Relaxed structures: TiN(001) on WC-ended W2C(110) (ζ-Fe2N structure)

The metal film is strained to fit the substrate, and the learned potential PET-MAD placed it. DFT then relaxed the substrate's upper half and the film's two nearest planes, with the rest of the film rigid.

The substrate's slab alone (24 C and 48 W atoms), relaxed in r2SCAN+rVV10:
72
Lattice="-7.6788 5.1952 0 -7.6788 -5.1952 0 0 0 29.691" pbc="T T F"
C -6.541 -3.981 5.5
C -6.541 1.214 5.5
C -10.38 1.382 5.501
C -2.702 1.382 5.501
W -8.481 -4.616 5.801
W -8.481 0.579 5.801
W -12.321 2.018 5.8
W -4.642 2.018 5.8
C -11.707 -1.305 6.342
C -7.867 -1.293 6.342
C -4.028 -1.305 6.342
C -7.867 3.902 6.342
W -9.785 -2.133 6.638
W -13.625 -0.465 6.638
W -5.946 -0.465 6.638
W -9.785 3.062 6.638
W -7.132 -2.967 7.411
W -10.972 0.368 7.41
W -3.293 0.368 7.41
W -7.132 2.228 7.411
W -12.086 -2.178 8.35
W -4.407 -2.178 8.35
W -8.247 -0.42 8.35
W -8.247 4.775 8.35
W -9.476 -3.003 9.237
W -13.316 0.405 9.237
W -5.637 0.405 9.237
W -9.476 2.193 9.237
C -7.544 -3.87 9.292
C -11.383 1.272 9.292
C -7.544 1.325 9.292
C -3.704 1.272 9.292
W -6.804 -2.176 10.249
C -12.554 -1.299 10.202
C -8.715 -1.299 10.202
C -4.875 -1.299 10.202
W -10.644 -0.422 10.249
W -2.965 -0.422 10.249
W -6.804 3.019 10.249
C -8.715 3.896 10.202
W -7.963 -4.79 11.168
W -7.963 0.406 11.168
W -11.802 2.191 11.168
W -4.123 2.191 11.168
W -9.275 -2.168 12.063
W -13.114 -0.431 12.063
W -5.436 -0.431 12.063
W -9.275 3.028 12.063
C -8.491 -3.911 12.961
W -6.568 -2.922 13.005
W -10.407 0.323 13.005
W -2.728 0.323 13.005
C -12.331 1.312 12.961
C -8.491 1.284 12.961
C -4.652 1.312 12.961
W -6.568 2.273 13.005
W -11.501 -2.173 13.973
W -3.823 -2.173 13.973
W -7.662 -0.425 13.973
W -7.662 4.77 13.973
W -9.085 -3.071 14.72
W -12.923 0.473 14.72
W -5.245 0.473 14.72
W -9.085 2.124 14.72
W -6.267 -2.125 15.487
W -10.108 -0.474 15.487
W -2.429 -0.474 15.487
W -6.267 3.07 15.487
C -8.322 -1.461 15.747
C -12.162 -1.137 15.748
C -4.483 -1.137 15.748
C -8.322 3.734 15.747

The strained film alone (36 N and 36 Ti atoms), relaxed in r2SCAN+rVV10:
72
Lattice="-7.6788 5.1952 0 -7.6788 -5.1952 0 0 0 29.691" pbc="T T F"
N -6.414 -2.759 17.881
N -8.973 -1.028 17.881
N -4.707 -0.45 17.881
N -0.441 0.127 17.881
N -11.533 0.704 17.881
N -7.267 1.281 17.881
N -3.001 1.859 17.881
N -9.826 3.013 17.881
N -5.56 3.59 17.881
Ti -8.546 -3.048 18.035
Ti -4.28 -2.471 18.035
Ti -11.106 -1.316 18.035
Ti -6.84 -0.739 18.035
Ti -2.574 -0.162 18.035
Ti -13.666 0.416 18.035
Ti -9.4 0.993 18.035
Ti -5.134 1.57 18.035
Ti -7.693 3.302 18.035
N -8.546 -3.048 20.026
Ti -6.413 -2.759 20.043
N -4.28 -2.471 20.026
N -11.106 -1.316 20.026
Ti -8.973 -1.027 20.043
N -6.84 -0.739 20.026
Ti -4.707 -0.45 20.043
N -2.574 -0.162 20.026
Ti -0.441 0.127 20.043
N -13.665 0.415 20.026
Ti -11.532 0.704 20.043
N -9.399 0.993 20.026
Ti -7.266 1.281 20.043
N -5.133 1.57 20.026
Ti -3 1.859 20.043
Ti -9.826 3.013 20.043
N -7.693 3.302 20.026
Ti -5.56 3.59 20.043
Ti -8.547 -3.048 22.154
N -6.414 -2.759 22.154
Ti -4.281 -2.471 22.154
Ti -11.107 -1.316 22.154
N -8.973 -1.028 22.154
Ti -6.84 -0.739 22.154
N -4.707 -0.45 22.154
Ti -2.575 -0.162 22.154
N -0.442 0.127 22.154
Ti -13.666 0.416 22.154
N -11.533 0.704 22.154
Ti -9.4 0.993 22.154
N -7.267 1.282 22.154
Ti -5.134 1.57 22.154
N -3.001 1.859 22.154
N -9.827 3.013 22.154
Ti -7.694 3.302 22.154
N -5.561 3.591 22.154
N -8.547 -3.048 24.267
Ti -6.414 -2.759 24.267
N -4.281 -2.471 24.267
N -11.107 -1.316 24.267
Ti -8.973 -1.028 24.267
N -6.84 -0.739 24.267
Ti -4.707 -0.45 24.267
N -2.575 -0.162 24.267
Ti -0.442 0.127 24.267
N -13.666 0.416 24.267
Ti -11.533 0.704 24.267
N -9.4 0.993 24.267
Ti -7.267 1.282 24.267
N -5.134 1.57 24.267
Ti -3.001 1.859 24.267
Ti -9.827 3.013 24.267
N -7.694 3.302 24.267
Ti -5.561 3.59 24.267
